Relaxed point defects in InGa2AlO6 (C2/c)

Each is one defect in a periodic cell, named by the atoms that it adds and removes. Nearby atoms may have rearranged, and its site needn't be the most stable one. Unless it was free, the lattice is the bulk crystal's, which may come from another functional.

One interstitial Ni atom (Al8Ga16In8NiO48, charge +1, atomic moments summing to 1 μB), loosely relaxed in r2SCAN:
81
Lattice="-8.6807 0 -5.201 0.7476 -8.9911 -5.1961 -0.7476 -8.9911 5.1961" pbc="T T T"
In -8.11 -8.143 -9.093
O -7.312 -11.338 -7.367
O -7.326 -8.057 -7.07
O -7.171 -5.288 -7.13
Ga -5.489 -8.101 -6.74
Al -3.852 -10.94 -6.554
Al -8.483 -15.516 -6.503
In -8.488 -9.828 -6.487
Al -8.483 -6.524 -6.497
Ga -2.083 -8.152 -6.277
Ga -6.741 -3.685 -6.282
Ga -6.805 -12.682 -6.246
O -4.957 -12.543 -5.945
O -5.159 -9.731 -5.902
O -4.917 -6.807 -5.601
O -7.738 -15.631 -4.811
O -3.211 -10.923 -4.803
O -7.744 -6.636 -4.794
O -2.833 -8.118 -4.555
O -7.519 -12.713 -4.516
O -7.691 -9.925 -4.461
O -2.974 -5.381 -4.477
O -7.43 -3.728 -4.537
O -7.678 -0.945 -4.481
Ni -1.714 -11.852 -4.35
Ga -5.848 -9.785 -4.158
In -4.317 -12.651 -3.909
Al -8.858 -11.488 -3.894
In -8.853 -8.17 -3.893
Al -4.169 -6.929 -3.904
In -4.149 -3.633 -3.91
Al -8.626 -2.502 -3.875
Ga -7.193 -14.342 -3.655
Ga -7.149 -5.358 -3.657
Ga -2.489 -9.636 -3.583
O -5.497 -17.172 -3.269
O -5.354 -14.419 -3.314
O -0.62 -9.853 -3.3
O -5.476 -8.178 -3.278
O -5.314 -5.399 -3.319
O -0.569 -12.812 -3.205
O -5.3 -11.079 -2.99
O -0.562 -6.63 -2.993
O -5.288 -2.109 -3.036
O -3.403 -15.847 -2.211
O -8.162 -11.383 -2.172
O -3.386 -6.84 -2.206
O -3.303 -12.543 -1.953
O -3.227 -9.717 -1.9
O -8.062 -8.083 -1.869
O -7.908 -5.293 -1.939
O -3.34 -3.542 -1.867
O -3.207 -0.78 -1.939
Ga -6.217 -8.142 -1.553
Ga -1.488 -3.732 -1.581
Ga -1.491 -12.68 -1.508
In -4.483 -14.316 -1.306
Al -4.528 -10.963 -1.303
In -4.512 -5.323 -1.303
Ga -2.835 -8.111 -1.023
O -5.656 -12.55 -0.765
O -0.994 -17.096 -0.719
O -1.138 -14.3 -0.666
O -5.851 -9.751 -0.674
O -0.992 -8.074 -0.706
O -1.135 -5.32 -0.672
O -0.907 -11.376 -0.399
O -5.644 -6.849 -0.409
O -0.929 -2.45 -0.328
O -3.763 -11.111 0.379
O -3.582 -8.197 0.684
O -3.745 -5.427 0.738
Ga -6.577 -9.78 1.038
Ga -1.889 -5.423 1.042
Ga -1.887 -14.344 1.053
Al -4.916 -6.981 1.296
Ga -3.202 -9.82 1.533
O -1.504 -12.724 1.912
O -1.367 -9.933 1.884
O -1.323 -6.674 2.215
In -0.578 -9.842 3.9

One interstitial Ni atom (Al8Ga16In8NiO48, charge +3, atomic moments summing to 1 μB), loosely relaxed in r2SCAN:
81
Lattice="-8.6807 0 -5.201 0.7476 -8.9911 -5.1961 -0.7476 -8.9911 5.1961" pbc="T T T"
In -8.084 -8.164 -9.097
O -7.377 -11.381 -7.421
O -7.323 -8.076 -7.052
O -7.302 -5.157 -7.114
Ga -5.488 -8.167 -6.679
Al -8.475 -15.516 -6.504
Al -3.836 -10.97 -6.504
Al -8.493 -6.623 -6.485
Ga -6.837 -12.684 -6.268
Ga -2.103 -8.134 -6.261
Ga -6.563 -3.634 -6.19
O -5.016 -12.561 -5.886
O -5.116 -9.781 -5.824
O -4.922 -6.829 -5.594
O -7.757 -15.606 -4.804
O -7.738 -6.631 -4.791
O -3.061 -11.095 -4.73
O -7.532 -3.72 -4.588
O -7.535 -12.7 -4.524
O -7.696 -9.975 -4.474
O -2.856 -8.177 -4.539
O -2.951 -5.43 -4.471
O -7.71 -0.984 -4.529
Ga -5.862 -9.793 -4.107
In -4.399 -12.624 -3.853
In -8.765 -8.205 -3.89
Al -4.171 -6.959 -3.881
Al -8.768 -2.462 -3.91
In -3.929 -3.641 -3.799
Ga -7.112 -5.325 -3.681
Ga -7.225 -14.315 -3.649
Ga -2.458 -9.729 -3.615
O -0.8 -12.698 -3.466
O -0.611 -9.937 -3.376
O -5.376 -14.462 -3.296
O -5.285 -5.369 -3.33
O -5.58 -17.298 -3.235
O -5.519 -8.176 -3.246
O -0.536 -6.644 -3.004
O -5.26 -2.213 -2.998
O -5.374 -11.08 -2.913
O -3.425 -15.856 -2.263
O -3.427 -6.839 -2.175
O -8.334 -11.538 -2.106
O -7.954 -5.28 -1.995
O -3.359 -12.544 -1.931
O -3.21 -9.737 -1.919
O -3.232 -0.751 -1.921
O -8.056 -8.098 -1.836
Ga -0.429 -3.857 -1.677
O -3.356 -3.481 -1.661
Ga -1.543 -12.669 -1.621
Ga -6.214 -8.166 -1.497
In -4.468 -14.342 -1.288
Al -4.479 -10.965 -1.261
In 0.168 -9.842 -1.335
In -4.588 -5.33 -1.298
Ga -2.846 -8.128 -1.035
O -1.147 -14.29 -0.77
O -1.013 -17.068 -0.697
O -5.558 -12.554 -0.666
O -0.993 -8.079 -0.702
O -1.075 -5.3 -0.678
O -5.853 -9.784 -0.632
O -0.932 -11.382 -0.5
O -0.991 -2.475 -0.451
O -5.657 -6.849 -0.339
Ni -2.497 -3.457 0.004
O -3.717 -11.074 0.417
O -3.529 -4.974 0.587
O -3.598 -8.157 0.689
Ga -1.855 -14.407 0.975
Ga -6.608 -9.925 1.064
Ga -1.77 -5.542 1.058
Al -0.215 -11.483 1.186
Al -5.073 -7.154 1.357
Ga -3.189 -9.772 1.569
O -1.516 -12.742 1.742
O -1.343 -9.943 1.857
O -1.328 -6.778 2.226
In -0.635 -9.792 3.872
